Relaxed structures: amorphous SiO2/HfO2 with an oxide layer of 75% Ti and 25% Sc

Each slab has the added oxide between SiO2 below and HfO2 above. Learned potentials melted, quenched and relaxed it. DFT then relaxed only its middle, for up to 12 steps.

A slab (Hf24O111Sc2Si24Ti6), relaxed in r2SCAN:
167
Lattice="10.5 0 0 0 10.5 0 0 0 29" pbc="T T F"
O 4.544 0.043 5.442
O 7.251 0.693 5.358
O 0.292 7.362 5.389
O 1.915 9.595 5.514
O 9.718 9.804 5.474
O 3.735 7.748 5.583
O 5.562 2.706 5.832
O 0.119 4.393 5.807
Si 5.759 1.071 5.995
Si 0.486 8.895 5.958
Si 3.477 9.357 5.964
Si 8.717 0.44 6.09
O 9.642 1.796 6.088
O 4.323 5.068 6.088
Si 0.344 5.976 6.285
Si 3.5 6.407 6.545
Si 5.507 4.121 6.704
Si 10.071 3.192 6.801
O 6.832 5.11 6.835
O 1.92 6.02 6.763
O 9.479 6.137 7.215
O 5.866 0.78 7.591
O 8.721 3.647 7.566
O 0.529 8.757 7.593
O 3.595 9.379 7.592
O 8.28 10.356 7.561
Si 8.234 5.179 7.703
O 0.654 3.058 8.017
O 4.152 6.838 7.972
O 6.113 8.684 7.978
O 5.189 3.599 8.212
Si 6.819 10.139 8.245
Si 4.563 8.34 8.396
O 0.574 0.648 8.589
Si 0.458 9.596 8.965
O 8.2 5.516 9.249
Si 0.729 2.094 9.286
Si 5.517 3.946 9.774
O 1.7 9.112 9.821
O 9.627 9.189 9.775
O 7.19 10.151 9.804
O 4.238 8.617 9.989
O 5.872 5.493 10.103
O 2.088 2.047 10.189
O 6.754 2.941 10.239
O 10.047 2.556 10.304
Si 7.362 6.054 10.511
O 7.436 7.665 10.472
Si 8.211 9.076 10.509
Si 2.909 9.026 10.848
O 4.348 3.604 10.859
O 2.986 10.471 11.592
Si 2.233 1.389 11.68
Si 7.012 2.33 11.698
O 10.351 6.938 11.73
O 2.188 5.39 11.821
Si 10.13 2.676 11.923
O 7.862 5.454 11.902
O 6.535 0.82 11.95
O 2.462 7.958 11.978
O 8.403 9.521 12.053
Si 1.365 6.783 12.156
O 0.712 1.468 12.316
O 8.516 2.527 12.34
Si 4.404 3.382 12.46
O 0.161 4.032 12.601
O 3.192 2.276 12.681
O 5.996 3.065 12.806
Si 7.257 10.243 12.935
Sc 9.274 5.865 13.165
Ti 1.924 4.691 13.499
O 6.192 9.204 13.535
O 3.914 4.428 13.593
O 1.099 6.3 13.781
O 5.708 6.467 13.912
O 7.974 0.576 14.117
O 8.317 7.22 14.543
Sc 7.551 2.893 14.649
O 8.94 4.398 14.655
Ti 6.545 7.818 14.676
O 1.346 3.316 14.839
O 2.063 0.241 14.894
Hf 4.92 5.381 15.393
Ti 2.353 1.895 15.495
O 6.244 4.014 15.456
O 2.876 5.578 15.56
O 9.251 2.044 15.73
O 4.101 2.131 15.912
O 9.985 9.648 15.948
Ti 8.325 0.336 15.966
O 6.687 1.449 16.097
Hf 10.16 3.805 16.084
O 1.739 8.14 16.119
O 7.539 9.105 16.145
O 10.304 6.104 16.2
O 5.526 7.225 16.264
Ti 1.259 9.827 16.29
Hf 9.072 7.731 16.459
Ti 1.612 6.318 16.604
Si 5.25 1.422 16.833
O 1.471 1.5 17.045
O 4.891 10.375 17.221
O 1.273 4.47 17.338
O 7.795 6.472 17.591
O 5.012 5.11 17.726
O 9.03 3.719 17.815
O 8.586 0.63 17.903
Hf 5.798 7.008 18.241
O 1.586 9.784 18.225
O 5.224 2.041 18.349
O 9.598 8.271 18.363
O 1.802 6.791 18.468
Hf 8.394 5.191 19.038
O 4.18 8.285 18.969
O 6.717 8.725 18.971
Hf 1.637 1.372 19.072
Hf 8.738 2.161 19.216
O 2.915 2.959 19.213
Hf 5.223 10.21 19.158
Hf 4.96 3.882 19.282
Hf 1.59 4.63 19.283
Hf 8.56 9.581 19.288
O 0.252 2.81 19.443
O 7.18 3.443 19.428
Hf 2.283 8.446 19.428
O 3.305 0.238 19.842
O 10.254 5.558 19.813
O 6.609 5.868 19.806
O 10.19 0.42 19.855
O 7.013 0.584 19.871
O 3.437 5.378 19.883
O 1.611 4.313 21.444
O 5.111 4.311 21.442
O 8.608 4.314 21.445
O 1.613 9.564 21.441
O 5.109 9.56 21.442
O 8.608 9.563 21.439
O 1.611 1.59 21.637
O 5.11 1.587 21.637
O 8.61 1.589 21.636
O 1.609 6.838 21.635
O 5.11 6.836 21.637
O 8.609 6.838 21.636
Hf 3.359 0.473 21.928
Hf 6.859 0.473 21.927
Hf 10.36 0.476 21.924
Hf 3.359 5.722 21.925
Hf 6.859 5.722 21.927
Hf 10.359 5.724 21.928
Hf 1.611 3.059 23.028
Hf 5.111 3.057 23.026
Hf 8.61 3.058 23.027
Hf 1.611 8.309 23.024
Hf 5.11 8.306 23.026
Hf 8.61 8.309 23.023
O 3.361 4.35 23.398
O 6.857 4.349 23.4
O 10.36 4.352 23.4
O 3.359 7.158 23.45
O 3.359 9.599 23.399
O 6.86 9.6 23.398
O 10.359 9.602 23.393
O 3.36 1.909 23.454
O 6.861 1.909 23.453
O 10.36 1.91 23.452
O 6.86 7.158 23.452
O 10.36 7.161 23.451

A slab (Hf24O111Sc2Si24Ti6), relaxed in r2SCAN:
167
Lattice="10.5 0 0 0 10.5 0 0 0 29" pbc="T T F"
O 6.674 5.241 5.382
O 9.338 4.465 5.523
O 5.724 2.921 5.626
O 8.583 6.984 5.612
O 5.652 0.36 5.756
O 3.814 4.537 5.837
O 7.84 9.416 5.85
O 0.932 2.723 5.899
O 0.122 8.522 5.854
Si 8.158 5.497 6.012
O 5.369 8.294 6.002
O 1.144 0.239 6.097
Si 5.435 4.437 6.081
O 3.397 1.702 6.189
O 3.029 6.829 6.218
Si 9.041 8.372 6.268
Si 5.002 1.686 6.372
Si 6.322 9.556 6.416
Si 0.051 3.935 6.477
Si 1.845 1.586 6.599
O 1.177 5.092 6.699
O 2.973 9.179 6.743
Si 1.333 9.261 6.701
Si 2.759 5.348 6.8
Si 4.019 7.942 6.834
O 5.596 4.886 7.643
O 8.157 5.403 7.639
O 5.412 1.902 7.918
O 9.838 3.473 7.871
O 8.956 8.503 7.89
O 6.14 9.698 8.034
O 1.737 1.59 8.219
O 4.577 7.365 8.271
O 0.969 8.95 8.257
O 3.217 5.222 8.383
Si 8.679 4.283 8.69
Si 4.744 5.787 8.696
Si 9.995 9.21 8.902
O 9.903 0.354 8.952
O 7.448 3.324 9.148
Si 6.242 2.292 9.248
Si 0.876 1.011 9.527
Si 6.193 10.027 9.577
O 6.947 0.942 9.739
O 9.199 4.891 10.094
O 5.07 5.482 10.226
O 5.179 2.845 10.321
O 9.527 8.556 10.261
O 4.747 10.064 10.391
O 1.421 10.308 10.545
O 0.946 2.238 10.586
O 6.848 9.063 10.735
O 2.905 4.002 10.858
Si 4.498 4.138 10.971
Si 1.693 3.26 11.62
Si 9.771 5.135 11.587
O 10.365 6.619 11.65
Si 5.613 9.566 11.73
Si 9.599 8.035 11.764
O 0.47 4.205 11.996
Si 1.385 9.824 12.112
O 2.562 8.752 12.395
O 4.92 4.27 12.502
O 10.484 9.118 12.533
O 5.957 0.426 12.552
O 8.244 7.701 12.588
O 5.06 8.409 12.676
O 8.714 4.877 12.85
O 2.244 2.905 13.108
O 1.501 0.491 13.201
Si 3.652 8.226 13.455
Si 5.786 4.553 13.785
O 6.412 6.01 13.903
Ti 8.26 6.404 13.87
O 3.436 6.675 13.854
O 8.522 0.7 13.995
Ti 6.731 0.851 14.129
O 6.691 3.212 14.121
Ti 1.511 1.826 14.403
O 9.812 6.823 14.64
Sc 8.707 3.379 14.85
O 3.672 8.982 14.902
O 6.434 9.794 14.887
O 10.335 2.21 15.079
O 4.863 4.437 15.167
O 5.168 1.386 15.472
Ti 3.725 5.976 15.516
Ti 9.409 0.224 15.613
O 0.415 9.863 15.567
O 8.158 5.051 15.757
O 2.458 1.607 15.887
O 2.299 5.177 15.936
O 7.634 2.05 16.046
O 8.567 9.104 16.028
Ti 5.761 2.939 16.069
Sc 10.288 7.963 16.07
Hf 4.945 9.803 16.156
O 5.848 8.285 17.213
O 3.922 6.649 17.278
O 4.322 3.227 17.444
O 0.888 6.931 17.474
O 3.917 0.195 17.72
O 6.581 0.258 17.749
O 9.21 0.345 17.685
O 6.674 3.608 17.693
O 8.81 7.194 17.729
Hf 2.739 1.922 17.824
O 9.241 3.572 17.796
Hf 8.011 5.267 17.818
Hf 7.701 9.024 17.95
O 1.666 3.697 17.995
Hf 2.286 5.58 18.023
Hf 7.853 1.921 18.175
O 6.304 5.686 18.915
O 1.108 1.597 19.028
Hf 5.021 7.351 19.062
Hf 5.215 3.728 19.238
O 0.947 8.901 19.196
Hf 10.439 0.028 19.341
Hf 5.159 0.117 19.333
Hf 0.073 3.605 19.294
Hf 10.338 7.206 19.252
O 6.367 8.866 19.541
O 6.348 1.982 19.563
O 3.785 5.39 19.592
O 9.015 5.354 19.644
O 0.996 5.515 19.608
O 3.807 1.99 19.687
O 3.856 8.896 19.719
O 8.947 8.965 19.669
O 9.134 1.926 19.775
O 4.933 0.165 21.361
O 10.185 0.173 21.365
O 4.927 3.668 21.356
O 10.178 3.682 21.362
O 4.935 7.163 21.364
O 10.186 7.188 21.373
O 2.398 3.671 21.549
O 2.404 0.172 21.558
O 7.654 0.172 21.561
O 7.65 3.678 21.556
O 2.404 7.174 21.561
O 7.656 7.176 21.568
Hf 3.514 1.922 21.838
Hf 8.764 1.927 21.842
Hf 3.518 5.421 21.839
Hf 3.519 8.922 21.844
Hf 8.768 5.426 21.852
Hf 8.772 8.927 21.856
Hf 6.18 0.17 22.949
Hf 0.93 3.675 22.945
Hf 6.176 3.671 22.944
Hf 0.931 0.175 22.95
Hf 0.936 7.176 22.956
Hf 6.181 7.169 22.952
O 4.879 1.921 23.314
O 10.13 1.934 23.316
O 4.883 5.414 23.317
O 10.137 5.431 23.326
O 4.884 8.918 23.322
O 10.136 8.934 23.336
O 2.074 1.926 23.367
O 7.321 1.923 23.367
O 2.08 5.421 23.367
O 7.326 5.419 23.377
O 2.079 8.927 23.373
O 7.326 8.923 23.378

A slab (Hf24O111Sc2Si24Ti6), relaxed in r2SCAN:
167
Lattice="10.5 0 0 0 10.5 0 0 0 29" pbc="T T F"
O 9.456 5.36 5.333
O 4.896 7.964 5.329
O 6.75 5.894 5.354
O 4.37 0.25 5.629
O 0.571 7.324 5.629
O 1.628 4.806 5.715
O 2.514 9.02 5.731
O 4.18 5.397 5.787
Si 5.356 6.507 5.948
O 6.089 2.103 6.096
O 3.513 2.834 6.074
Si 0.357 5.767 6.068
Si 4.083 9.208 6.053
O 0.042 10.028 6.083
Si 8.049 5.33 6.16
Si 1.043 8.726 6.29
Si 4.574 1.642 6.447
Si 3.06 4.377 6.388
O 7.927 3.803 6.668
O 8.487 1.21 6.865
Si 7.349 2.369 7.077
Si 9.803 0.37 7.287
O 8.207 6.273 7.48
O 5.62 6.753 7.53
O 4.476 9.098 7.634
O 0.142 5.611 7.689
O 1.114 8.47 7.882
O 0.369 1.413 7.992
O 2.906 4.525 8.011
O 4.504 1.344 8.052
O 9.441 9.755 8.416
Si 4.758 7.742 8.468
O 6.78 2.412 8.613
Si 9.351 6.058 8.594
O 3.315 7.041 8.634
Si 0.017 8.71 9.04
Si 3.219 5.546 9.239
Si 5.471 1.656 9.295
O 9.674 7.402 9.41
Si 0.706 1.717 9.541
O 0.822 3.312 9.646
O 8.881 4.999 9.715
O 5.453 8.162 9.85
O 2.085 0.922 9.914
O 5.849 0.281 10.05
O 4.687 5.351 10.008
O 1.023 9.046 10.26
O 4.62 2.53 10.372
O 2.081 5.437 10.376
O 10.081 1.249 10.628
Si 5.251 9.474 10.812
Si 2.078 10.112 10.896
Si 1.262 4.153 10.954
O 3.63 9.649 11.072
Ti 8.755 5.096 11.507
Si 5.387 5.273 11.46
O 6.889 4.597 11.632
O 2.301 3.174 11.729
Si 3.859 2.791 11.781
O 9.219 9.6 11.832
O 0.003 4.573 11.862
O 8.494 6.786 11.889
Si 10.157 0.427 12.051
O 6.258 9.181 12.052
O 1.25 0.037 12.242
O 4.592 4.14 12.354
Ti 7.948 8.482 12.41
O 5.403 6.507 12.49
O 4.095 1.641 12.875
O 9.539 1.245 13.277
O 3.652 8.399 13.678
O 6.521 2.029 13.788
Sc 6.357 4.158 13.781
O 8.391 3.882 14.129
Ti 4.849 7.128 14.211
O 8.122 8.371 14.171
Si 4.957 1.798 14.275
Hf 8.357 1.813 14.766
O 4.781 3.3 14.918
O 1.844 0.231 14.976
O 6.664 5.713 14.996
O 3.876 5.873 15.007
Ti 3.361 9.647 14.972
O 4.626 0.528 15.166
O 5.787 8.394 15.267
O 7.515 0.1 15.356
Si 7.287 9.016 15.442
Hf 8.256 5.033 15.893
O 10.125 1.481 16.047
O 9.86 6.178 16.048
Si 0.692 0.199 16.071
O 10.396 9.301 16.074
Ti 3.66 4.416 16.265
O 2.918 8.573 16.273
O 2.6 3.021 16.37
O 7.637 3.06 16.449
O 7.879 8.412 16.867
Hf 9.943 7.777 17.2
O 2.429 5.457 17.476
O 1.259 0.463 17.654
O 4.732 3.583 17.661
O 7.922 5.844 17.802
O 4.907 6.175 17.794
Hf 3.245 7.484 17.946
O 4.914 8.71 17.885
O 8.174 0.94 17.951
O 4.827 1.11 17.994
Hf 9.997 1.97 18.119
Hf 6.561 2.273 18.129
Sc 6.47 7.435 18.158
O 1.208 7.856 18.214
Hf 3.053 2.261 18.25
O 1.059 3.151 18.525
O 8.909 3.459 18.772
O 9.717 8.894 19.039
Hf 1.499 4.981 19.267
Hf 4.814 10.065 19.339
Hf 4.854 4.896 19.361
Ti 8.246 5.006 19.445
Hf 1.237 9.711 19.381
O 6.55 3.739 19.458
O 3.065 8.897 19.509
Hf 8.198 10.115 19.451
O 6.654 8.928 19.561
O 3.182 3.683 19.657
O 10.04 5.784 19.694
O 10.12 0.848 19.804
O 2.906 0.855 19.773
O 3.098 6.233 19.837
O 6.527 0.996 19.863
O 6.566 6.198 19.883
O 1.298 4.992 21.48
O 4.805 4.993 21.482
O 8.299 4.989 21.483
O 1.298 10.242 21.479
O 4.808 10.242 21.481
O 8.299 10.24 21.484
O 1.298 2.265 21.672
O 4.801 2.267 21.674
O 8.297 2.265 21.68
O 1.3 7.517 21.672
O 4.803 7.517 21.675
O 8.301 7.516 21.677
Hf 6.549 1.15 21.968
Hf 3.05 1.153 21.963
Hf 10.048 1.15 21.966
Hf 3.051 6.403 21.963
Hf 6.551 6.4 21.967
Hf 10.049 6.401 21.965
Hf 1.299 3.737 23.061
Hf 4.8 3.736 23.064
Hf 8.299 3.736 23.067
Hf 1.302 8.987 23.062
Hf 4.804 8.987 23.064
Hf 8.302 8.986 23.066
O 3.049 5.029 23.433
O 6.549 5.027 23.44
O 10.048 5.029 23.438
O 3.051 10.279 23.432
O 6.55 10.277 23.442
O 10.05 10.278 23.439
O 3.048 2.589 23.487
O 6.547 2.586 23.494
O 10.05 2.588 23.491
O 3.051 7.839 23.489
O 6.551 7.835 23.493
O 10.053 7.838 23.489

A slab (Hf24O111Sc2Si24Ti6), relaxed in r2SCAN:
167
Lattice="10.5 0 0 0 10.5 0 0 0 29" pbc="T T F"
O 3.771 7.743 5.336
O 9.585 5.311 5.439
O 9.933 0.17 5.614
O 9.465 2.635 5.562
O 1.26 6.575 5.613
O 5.697 9.625 5.616
O 1.648 9.165 5.714
O 7.476 1.032 5.977
Si 2.315 7.725 6.032
O 9.752 8.157 5.992
O 6.062 6.858 6.107
Si 5.131 8.196 6.123
Si 10.224 6.617 6.177
Si 9.016 1.282 6.33
O 4.958 1.707 6.313
Si 0.182 9.459 6.33
Si 6.038 0.501 6.439
Si 9.757 3.975 6.367
O 5.662 4.224 6.681
O 0.708 3.971 7.085
Si 4.71 3.021 7.251
O 3.136 3.356 7.279
Si 5.891 5.716 7.281
O 8.655 4.036 7.556
O 2.402 7.455 7.642
O 9.818 6.382 7.749
O 4.741 8.423 7.694
O 0.458 9.829 7.906
O 6.136 0.165 7.999
O 9.345 1.273 7.951
Si 1.774 3.389 8.15
O 4.539 5.926 8.173
O 7.151 5.95 8.27
Si 8.667 5.42 8.39
Si 3.788 7.325 8.449
O 1.317 1.88 8.581
Si 0.189 0.711 8.739
O 5.104 2.772 8.795
O 1.777 4.331 9.437
Si 6.561 10.096 9.488
O 8.147 9.488 9.712
O 8.966 5.35 9.95
O 5.493 8.945 9.928
O 3.171 7.47 10.009
Si 5.976 2.502 10.196
O 10.395 0.321 10.262
O 7.5 3.198 10.284
O 0.147 8.195 10.327
O 6.357 0.932 10.38
Si 9.582 9.431 10.538
Si 8.729 4.087 10.931
Si 1.632 7.578 10.882
Si 1.304 4.401 10.996
O 10.309 3.661 11.176
O 1.312 6.025 11.298
O 4.992 2.964 11.402
O 6.219 6.443 11.367
Ti 5.229 7.951 11.49
O 2.409 3.599 11.839
O 2.082 8.649 11.988
O 6.566 9.056 12.048
O 9.193 9.607 12.172
O 8.113 4.627 12.323
Si 3.693 2.728 12.41
O 3.322 1.156 12.486
Si 7.269 5.97 12.552
O 8.348 7.198 12.711
Si 7.923 8.743 12.792
Sc 2.281 10.175 13.206
O 4.719 7.729 13.28
O 0.68 0.944 13.78
O 4 3.293 13.889
O 6.455 5.817 13.906
O 7.757 9.441 14.235
Hf 9.271 0.412 14.395
O 7.993 1.856 14.496
Si 5.313 6.826 14.526
O 0.909 3.481 14.645
O 1.877 9.133 14.912
Si 1.008 1.947 15.114
O 4.193 5.907 15.174
O 0.364 6.629 15.159
Hf 4.094 3.977 15.73
O 6.151 7.602 15.718
Ti 7.803 3.194 15.785
O 6.128 3.762 15.809
O 9.18 4.382 15.78
Ti 0.461 4.913 15.763
Ti 0.631 8.335 15.814
O 9.546 9.332 15.774
O 10.113 1.469 15.923
O 2.369 1.59 15.877
Ti 7.326 9.051 16.139
O 6.178 10.347 16.135
O 2.265 4.833 16.442
O 7.82 2.396 17.518
O 4.284 2.537 17.546
O 1.23 7.85 17.524
O 4.456 5.127 17.673
O 7.738 7.82 17.704
O 7.966 10.4 17.735
O 4.214 0.001 17.834
O 0.34 5.374 17.786
O 0.864 10.457 17.757
Hf 6.015 0.968 17.913
O 0.786 2.547 17.868
O 7.785 5.264 17.888
Hf 2.675 6.294 17.925
O 4.287 7.611 17.871
Hf 2.543 1.176 17.966
Hf 9.679 1.115 18.073
Hf 6.043 6.387 18.132
Ti 9.295 6.103 18.483
Hf 4.344 3.718 19.258
Sc 7.676 3.682 19.329
Hf 0.754 3.819 19.337
Hf 0.914 9.014 19.276
Hf 4.253 9.031 19.301
Hf 7.885 9.055 19.335
O 2.527 4.883 19.355
O 6.091 10.096 19.408
O 6.004 2.299 19.614
O 5.993 4.905 19.578
O 2.541 10.15 19.585
O 9.645 10.113 19.558
O 9.515 2.333 19.702
O 2.612 2.362 19.693
O 2.5 7.564 19.729
O 6.114 7.593 19.748
O 9.564 7.568 19.653
O 9.46 4.884 19.776
O 0.795 3.459 21.393
O 4.301 3.458 21.387
O 7.799 3.46 21.39
O 0.8 8.71 21.403
O 4.302 8.711 21.403
O 7.803 8.713 21.404
O 0.799 0.932 21.59
O 4.299 0.931 21.59
O 7.8 0.932 21.598
O 0.801 6.184 21.591
O 4.301 6.185 21.586
O 7.8 6.187 21.592
Hf 2.55 2.049 21.873
Hf 6.049 2.047 21.875
Hf 9.549 2.05 21.879
Hf 2.551 7.301 21.884
Hf 6.05 7.302 21.883
Hf 9.551 7.303 21.885
Hf 0.799 4.713 22.977
Hf 4.299 4.712 22.972
Hf 7.798 4.711 22.975
Hf 0.799 9.966 22.986
Hf 4.299 9.966 22.987
Hf 7.8 9.964 22.99
O 2.551 3.42 23.343
O 6.048 3.418 23.344
O 2.549 0.616 23.408
O 6.046 0.613 23.411
O 9.55 0.615 23.412
O 9.546 3.419 23.35
O 2.551 5.86 23.405
O 6.047 5.859 23.404
O 9.549 5.86 23.405
O 2.55 8.672 23.357
O 6.051 8.67 23.359
O 9.552 8.672 23.36

A slab (Hf24O111Sc2Si24Ti6), relaxed in r2SCAN:
167
Lattice="10.5 0 0 0 10.5 0 0 0 29" pbc="T T F"
O 0.125 0.099 5.288
O 0.422 7.996 5.345
O 2.744 9.601 5.495
O 8.546 9.056 5.591
O 8.246 1.367 5.712
Si 1.164 9.407 5.753
O 7.656 3.997 5.896
O 8.871 6.288 5.855
Si 9.131 0.048 5.995
Si 9.46 7.758 6.075
O 4.395 0.877 6.444
O 6.388 6.367 6.432
O 4.925 8.612 6.51
Si 7.702 5.45 6.631
Si 7.792 2.586 6.702
Si 3.871 9.848 6.679
O 3.899 6.18 7.152
Si 5.206 7.167 7.192
O 3.931 3.467 7.256
O 6.352 2.299 7.355
O 1.158 9.436 7.365
Si 4.771 2.083 7.488
O 9.299 10.493 7.624
O 9.624 7.905 7.711
O 8.867 2.793 7.913
Si 3.706 4.853 8.088
O 7.91 5.144 8.236
Si 10.282 9.322 8.171
O 3.472 9.816 8.267
O 2.251 5.004 8.786
O 5.641 7.363 8.757
O 4.45 1.598 9.001
Si 8.786 3.986 9.024
O 10.187 4.672 9.276
O 4.866 4.952 9.274
Si 4.298 0.026 9.494
O 5.87 10.081 9.575
O 10.489 9.438 9.763
Si 1.162 4.687 9.857
Si 5.261 6.366 10.018
O 7.919 3.553 10.306
O 8.39 0.351 10.431
O 1.569 3.213 10.363
Si 6.985 10.097 10.732
O 3.874 6.774 10.783
O 1.272 5.883 10.928
O 3.605 10.1 10.925
O 7.493 8.607 11.027
Si 9.861 10.346 10.951
O 0.336 1.118 11.183
O 6.373 6.387 11.221
Si 0.75 2.591 11.596
Si 2.542 6.559 11.662
O 9.949 3.525 11.807
Si 8.352 3.42 11.852
O 6.227 0.286 12.022
O 2.08 8.072 12.016
Si 7.35 7.406 12.087
Si 3.052 9.382 12.303
O 9.865 9.597 12.387
O 8.114 1.969 12.52
O 8.782 6.756 12.534
O 7.529 4.403 12.804
O 1.661 2.946 12.885
O 2.773 5.504 12.919
O 2.048 10.394 13.085
Si 6.832 1.252 13.155
O 4.044 8.783 13.443
O 0.26 5.163 13.547
O 6.912 8.074 13.511
Si 1.706 4.421 13.554
Ti 0.521 9.691 13.822
O 5.861 2.338 13.89
Ti 9.607 6.363 14.114
O 7.38 0.413 14.42
Hf 6.838 4.159 14.63
O 0.207 7.914 14.602
O 10.301 0.314 14.904
Ti 6.666 9.105 15.037
O 2.036 4.126 15.092
O 5.254 5.153 15.055
O 8.371 5.409 15.219
O 5.019 10.3 15.417
O 9.558 2.925 15.5
Hf 3.844 8.573 15.46
Ti 5.398 1.598 15.848
O 2.657 6.771 15.799
O 1.878 9.158 15.843
Sc 8.787 1.025 15.863
O 5.657 7.872 15.873
O 4.133 2.75 15.967
Hf 3.575 4.817 16.006
O 0.152 6.101 16.029
Si 1.114 7.495 16.048
O 7.014 2.751 16.156
Ti 9.866 4.407 16.353
O 7.855 9.509 16.353
O 0.811 7.965 17.636
O 5.846 1.203 17.691
O 0.575 3.939 17.7
O 3.666 8.573 17.655
O 0.698 0.93 17.814
O 8.51 1.108 17.936
O 3.259 4.228 17.902
O 8.627 4.464 17.854
O 3.206 0.926 17.955
O 8.649 7.534 17.992
Hf 1.952 9.74 18.025
Hf 1.938 2.537 18.298
Hf 7.169 2.729 18.309
O 6.131 4.683 18.32
Sc 7.331 9.223 18.298
Ti 7.505 6.118 18.407
O 6.207 7.369 18.66
Hf 9.866 0.843 19.435
Hf 4.638 0.879 19.407
Hf 10.092 7.81 19.408
Hf 4.46 8.053 19.418
Hf 4.504 4.328 19.493
Hf 10.002 4.327 19.511
O 5.753 9.714 19.494
O 0.584 9.598 19.563
O 0.431 6.053 19.677
O 0.593 2.566 19.817
O 5.756 2.603 19.754
O 8.584 9.589 19.848
O 3.236 2.653 19.919
O 8.519 2.699 19.913
O 3.727 6.172 19.879
O 3.188 9.666 19.91
O 8.328 5.937 19.979
O 4.428 0.875 21.583
O 9.681 0.876 21.594
O 4.429 4.382 21.588
O 9.68 4.379 21.596
O 4.428 7.875 21.585
O 9.681 7.873 21.595
O 1.902 0.875 21.781
O 7.153 0.876 21.784
O 1.899 4.379 21.775
O 7.154 4.377 21.785
O 1.898 7.873 21.781
O 7.152 7.877 21.787
Hf 3.018 2.628 22.062
Hf 8.271 2.626 22.075
Hf 3.019 6.126 22.067
Hf 8.271 6.128 22.078
Hf 3.016 9.624 22.064
Hf 8.269 9.627 22.077
Hf 0.436 0.875 23.175
Hf 5.679 0.875 23.169
Hf 0.437 4.375 23.176
Hf 5.683 4.377 23.172
Hf 0.434 7.874 23.179
Hf 5.678 7.876 23.173
O 4.386 2.627 23.537
O 9.64 2.626 23.549
O 4.384 6.135 23.546
O 4.385 9.628 23.538
O 9.642 9.628 23.548
O 1.583 2.628 23.592
O 6.827 2.626 23.596
O 1.583 6.121 23.599
O 6.826 6.125 23.6
O 9.638 6.132 23.555
O 1.584 9.623 23.598
O 6.827 9.627 23.601
